Relaxed structures: Pnma LaYO3(100) on P4/nmm ThOTe(001)

2 cells of LaYO3(100) on 6 of ThOTe(001), with [001] along [110]; the film is strained by +3.2% and −0.4% in the plane and −0.9% along its normal. The learned potential PET-MAD placed the film on the substrate, for up to three pairs of terminations. DFT then relaxed up to 6 Å on each side of the interface, with the rest of the substrate held and the rest of the film rigid, and the same atoms of each slab alone.

The interface (24 La, 108 O, 36 Te, 36 Th and 24 Y atoms), relaxed in r2SCAN+rVV10:
228
Lattice="4.1307 4.1307 0 -12.3922 12.3922 0 0 0 53.76" pbc="T T F"
Te -2.068 4.131 6.948
Te 2.063 4.131 6.948
Te -6.199 8.262 6.948
Te -2.068 8.262 6.948
Te -10.329 12.392 6.948
Te -6.199 12.392 6.948
Th -0.004 2.065 8.5
Th -4.134 6.196 8.5
Th -0.004 6.196 8.5
Th -8.265 10.326 8.5
Th -4.134 10.326 8.5
Th -8.265 14.457 8.5
O 0 -0.001 9.741
O -2.066 2.066 9.742
O 2.065 2.066 9.742
O -4.131 4.13 9.741
O 0 4.13 9.741
O -6.197 6.196 9.742
O -2.066 6.196 9.742
O -4.131 8.261 9.741
O -10.327 10.327 9.742
O -6.196 10.327 9.742
O -8.261 12.391 9.741
O -4.131 12.391 9.741
Th -2.068 4.132 11.009
Th 2.063 4.132 11.009
Th -6.199 8.262 11.009
Th -2.068 8.262 11.009
Th -10.329 12.393 11.009
Th -6.199 12.393 11.009
Te 0 2.065 12.477
Te -4.131 6.196 12.477
Te 0 6.196 12.477
Te -8.261 10.327 12.477
Te -4.131 10.327 12.477
Te -8.261 14.457 12.477
Te -2.065 4.131 14.605
Te 2.065 4.131 14.605
Te -6.196 8.261 14.605
Te -2.065 8.261 14.605
Te -10.327 12.392 14.605
Te -6.196 12.392 14.605
Th 0 2.065 16.093
Th -4.131 6.196 16.093
Th 0 6.196 16.093
Th -8.261 10.327 16.093
Th -4.131 10.327 16.093
Th -8.261 14.457 16.093
O 0 0 17.374
O -2.065 2.065 17.374
O 2.065 2.065 17.374
O -4.131 4.131 17.374
O 0 4.131 17.374
O -6.196 6.196 17.374
O -2.065 6.196 17.374
O -8.261 8.261 17.374
O -4.131 8.261 17.374
O -10.327 10.327 17.374
O -6.196 10.327 17.374
O -8.261 12.392 17.374
Th -2.065 4.131 18.655
Th 2.065 4.131 18.655
Th -6.196 8.261 18.655
Th -2.065 8.261 18.655
Th -10.327 12.392 18.655
Th -6.196 12.392 18.655
Te 0 2.065 20.143
Te -4.131 6.196 20.143
Te 0 6.196 20.143
Te -8.261 10.327 20.143
Te -4.131 10.327 20.143
Te -8.261 14.457 20.143
Te -2.065 4.131 22.271
Te 2.065 4.131 22.271
Te -6.196 8.261 22.271
Te -2.065 8.261 22.271
Te -10.327 12.392 22.271
Te -6.196 12.392 22.271
Th 0.009 2.056 23.728
Th -4.137 6.191 23.723
Th -8.269 10.336 23.73
Th 0.007 6.18 23.76
Th -4.148 10.336 23.759
Th -8.258 14.459 23.804
O 0.012 0.025 25.044
O -2.031 2.054 25.023
O 2.048 2.06 25.047
O 0.005 4.089 25
O -2.076 6.189 25.006
O -8.27 8.294 25.021
O -4.135 8.251 25.006
O -0.007 8.254 25.005
O -10.299 10.337 25.045
O -6.233 10.332 25
O -2.072 10.319 25.002
O -8.264 12.373 25.046
Th -2.062 4.125 26.238
Th -6.203 8.265 26.236
Th 2.07 4.125 26.313
Th -2.07 8.258 26.259
Th -10.323 12.393 26.319
Th -6.201 12.397 26.323
Te -4.154 6.178 27.834
Te -0.003 6.155 27.771
Te -4.167 10.325 27.768
Te -8.253 14.463 27.795
Te -0.011 2.097 27.941
Te -8.223 10.31 27.937
O -6.491 13.216 30.247
O 2.984 3.755 30.268
O -0.325 7.168 30.447
O -3.08 9.905 30.418
O -9.939 12.694 30.74
La 1.908 5.891 30.974
La -4.351 12.138 30.965
Y 1.532 2.354 31.101
O -3.635 6.598 31.052
Y -7.888 11.769 31.096
Y -1.655 5.604 31.208
Y -4.633 8.577 31.198
La -7.393 15.232 31.276
O 0.297 4.333 31.352
La -1.144 9.109 31.359
O -5.908 10.53 31.351
O -0.243 1.607 32.305
O -2.377 3.764 32.338
O -6.471 7.845 32.329
O -8.635 9.989 32.296
O 2.603 2.679 32.939
O -7.557 12.84 32.934
O -1.326 6.472 33.102
O -3.749 8.913 33.084
O -10.99 11.637 33.673
La -0.269 3.788 33.789
O -4.84 5.398 33.754
La -6.45 9.965 33.785
Y 3.479 4.402 34.085
Y 0.375 7.496 34.095
Y -2.74 10.609 34.101
Y -5.835 13.714 34.082
O 1.417 5.423 34.348
O -4.814 11.647 34.346
La -3.186 7.051 34.425
La -9.368 13.262 34.407
O 0.094 1.977 35.316
O -2.068 4.13 35.314
O -6.102 8.173 35.316
O -8.264 10.326 35.314
O -0.931 7.138 35.907
O -3.1 9.287 35.901
O -7.127 13.335 35.907
O -9.296 15.483 35.901
La 1.991 6.032 36.82
O -3.798 6.436 36.763
La -4.205 12.228 36.82
O -9.994 12.632 36.763
Y 1.385 2.326 37.116
Y -1.709 5.423 37.113
Y -4.811 8.523 37.116
Y -7.905 11.619 37.113
La -1.283 8.945 37.403
La -7.479 15.142 37.403
O 0.373 4.412 37.461
O -5.823 10.608 37.461
O -0.322 1.558 38.328
O -2.49 3.708 38.319
O -6.518 7.754 38.328
O -8.686 9.904 38.319
O 2.672 2.677 38.916
O -1.357 6.723 38.909
O -3.524 8.873 38.916
O -7.553 12.919 38.909
La -0.251 3.78 39.834
O -4.791 5.443 39.774
La -6.447 9.976 39.834
O -10.987 11.639 39.774
Y 3.455 4.39 40.122
Y 0.353 7.488 40.12
Y -2.741 10.586 40.122
Y -5.843 13.684 40.12
La -3.171 7.065 40.414
La -9.368 13.261 40.414
O 1.366 5.403 40.471
O -4.83 11.599 40.471
O 0.094 1.977 41.333
O -2.068 4.13 41.331
O -6.102 8.173 41.333
O -8.264 10.326 41.331
O -0.931 7.138 41.924
O -3.1 9.287 41.918
O -7.127 13.335 41.924
O -9.296 15.483 41.918
La 1.98 6.024 42.813
La -4.216 12.221 42.813
O -3.765 6.469 42.9
O -9.961 12.665 42.9
Y 1.394 2.354 43.157
Y -1.683 5.434 43.153
Y -4.802 8.55 43.157
Y -7.879 11.63 43.153
La -1.308 8.926 43.459
La -7.504 15.122 43.459
O 0.356 4.395 43.559
O -5.84 10.591 43.559
O -0.336 1.43 44.231
O -2.613 3.707 44.231
O -6.532 7.626 44.231
O -8.809 9.903 44.231
O -1.296 6.814 44.906
O -3.419 8.94 44.905
O -7.492 13.01 44.906
O -9.615 15.136 44.905
O -4.888 5.345 45.89
O -11.084 11.541 45.89
La -0.13 3.908 45.995
La -6.326 10.104 45.995
Y 3.498 4.579 46.083
Y 0.54 7.535 46.085
Y -2.698 10.775 46.083
Y -5.656 13.732 46.085
La -3.301 6.931 46.234
La -9.497 13.127 46.234
O 1.466 5.503 46.408
O -4.73 11.699 46.408
O 0.772 1.911 46.901
O -2.13 4.811 46.901
O -5.424 8.107 46.901
O -8.326 11.008 46.901

The strained slab of Pnma LaYO3(100) alone (24 La, 72 O and 24 Y atoms), relaxed in r2SCAN+rVV10:
120
Lattice="4.1307 4.1307 0 -12.3922 12.3922 0 0 0 30.24" pbc="T T F"
O 3.023 3.739 6.844
O -3.174 9.937 6.843
O -0.301 7.063 6.852
O -6.495 13.258 6.851
O -3.711 6.521 7.319
O -9.908 12.717 7.319
La 1.841 5.876 7.513
La -4.355 12.072 7.513
Y 1.554 2.344 7.652
Y -1.693 5.59 7.655
Y -4.641 8.541 7.653
Y -7.889 11.787 7.654
O 0.248 4.283 7.809
La -1.189 9.051 7.76
O -5.948 10.48 7.811
La -7.385 15.245 7.761
O -0.264 1.619 8.832
O -2.412 3.767 8.832
O -6.459 7.815 8.833
O -8.609 9.965 8.832
O 2.529 2.668 9.506
O -1.367 6.545 9.518
O -3.664 8.863 9.505
O -7.565 12.749 9.515
O -4.822 5.409 10.196
O -11.018 11.606 10.196
La -0.288 3.751 10.28
La -6.484 9.946 10.28
Y 3.465 4.383 10.588
Y 0.346 7.5 10.584
Y -2.731 10.578 10.588
Y -5.85 13.696 10.584
O 1.384 5.418 10.809
O -4.812 11.614 10.808
La -3.195 7.036 10.929
La -9.392 13.234 10.929
O 0.076 1.956 11.821
O -2.086 4.11 11.818
O -6.12 8.153 11.821
O -8.282 10.306 11.818
O -0.949 7.118 12.411
O -3.118 9.267 12.405
O -7.145 13.314 12.411
O -9.314 15.463 12.405
La 1.973 6.012 13.325
O -3.816 6.415 13.267
La -4.223 12.208 13.325
O -10.012 12.612 13.267
Y 1.367 2.306 13.62
Y -1.727 5.402 13.618
Y -4.829 8.502 13.62
Y -7.923 11.599 13.618
La -1.3 8.925 13.908
La -7.497 15.121 13.908
O 0.355 4.392 13.965
O -5.841 10.588 13.965
O -0.339 1.538 14.832
O -2.508 3.688 14.823
O -6.535 7.734 14.832
O -8.704 9.884 14.823
O 2.655 2.657 15.421
O -1.374 6.703 15.413
O -3.541 8.853 15.421
O -7.571 12.899 15.413
La -0.269 3.76 16.338
O -4.808 5.423 16.278
La -6.465 9.956 16.338
O -11.004 11.619 16.278
Y 3.437 4.37 16.627
Y 0.335 7.467 16.624
Y -2.759 10.566 16.627
Y -5.861 13.663 16.624
La -3.189 7.045 16.918
La -9.385 13.241 16.918
O 1.348 5.382 16.976
O -4.848 11.579 16.976
O 0.076 1.956 17.838
O -2.086 4.11 17.836
O -6.12 8.153 17.838
O -8.282 10.306 17.836
O -0.949 7.118 18.428
O -3.118 9.267 18.422
O -7.145 13.314 18.428
O -9.314 15.463 18.422
La 1.963 6.004 19.317
La -4.234 12.2 19.317
O -3.783 6.449 19.404
O -9.979 12.645 19.404
Y 1.376 2.333 19.661
Y -1.701 5.413 19.658
Y -4.82 8.529 19.661
Y -7.897 11.609 19.658
La -1.325 8.906 19.963
La -7.521 15.102 19.963
O 0.338 4.375 20.063
O -5.858 10.571 20.063
O -0.353 1.409 20.735
O -2.63 3.687 20.735
O -6.549 7.605 20.735
O -8.826 9.883 20.735
O -1.314 6.794 21.41
O -3.437 8.92 21.409
O -7.51 12.99 21.41
O -9.633 15.116 21.409
O -4.906 5.325 22.395
O -11.102 11.521 22.395
La -0.148 3.888 22.5
La -6.344 10.084 22.5
Y 3.481 4.559 22.588
Y 0.522 7.515 22.59
Y -2.715 10.755 22.588
Y -5.674 13.711 22.59
La -3.319 6.911 22.738
La -9.515 13.107 22.738
O 1.449 5.482 22.913
O -4.747 11.678 22.913
O 0.755 1.891 23.406
O -2.148 4.791 23.405
O -5.441 8.087 23.406
O -8.344 10.987 23.405
